Relaxed surfaces of ZnS (F-43m)

Miller indices refer to the conventional cell with roughly a = 5.4 Å. A slab's termination, or an adsorbate's site, needn't be the most stable one. Unless it was free, the lattice is the bulk crystal's, which may come from another functional.

A (110) slab (8 S and 8 Zn atoms), relaxed in r2SCAN+rVV10:
16
Lattice="3.8205 0 0 0 5.403 0 0 0 27.3117" pbc="T T F"
S 1.91 1.369 6.914
Zn 0 0.316 7.477
Zn 1.91 2.641 8.84
S 0 3.985 8.952
S 1.91 1.302 10.795
Zn 0 5.356 10.855
Zn 1.91 2.65 12.689
S 0 3.992 12.728
S 1.91 1.29 14.583
Zn 0 5.352 14.623
Zn 1.91 2.654 16.457
S 0 4.003 16.517
S 1.91 1.284 18.36
Zn 0 5.342 18.471
Zn 1.91 3.017 19.835
S 0 4.07 20.397

A (110) slab (11 S and 11 Zn atoms), relaxed in r2SCAN+rVV10 with the first 6 atoms held:
22
Lattice="3.8205 0 0 0 5.403 0 0 0 33.0425" pbc="T T F"
Zn 0 0 14.611
S 1.91 1.351 14.611
Zn 1.91 2.701 16.521
S 0 4.052 16.521
Zn 0 0 18.431
S 1.91 1.351 18.431
S 1.91 1.424 6.926
Zn 0 0.371 7.486
Zn 1.91 2.695 8.856
S 0 4.039 8.96
S 1.91 1.356 10.81
Zn 0 0.007 10.863
Zn 1.91 2.699 12.711
S 0 4.041 12.731
Zn 1.91 2.699 20.332
S 0 4.041 20.311
Zn 0 0.007 22.179
S 1.91 1.356 22.232
S 0 4.039 24.082
Zn 1.91 2.695 24.187
Zn 0 0.371 25.557
S 1.91 1.424 26.117
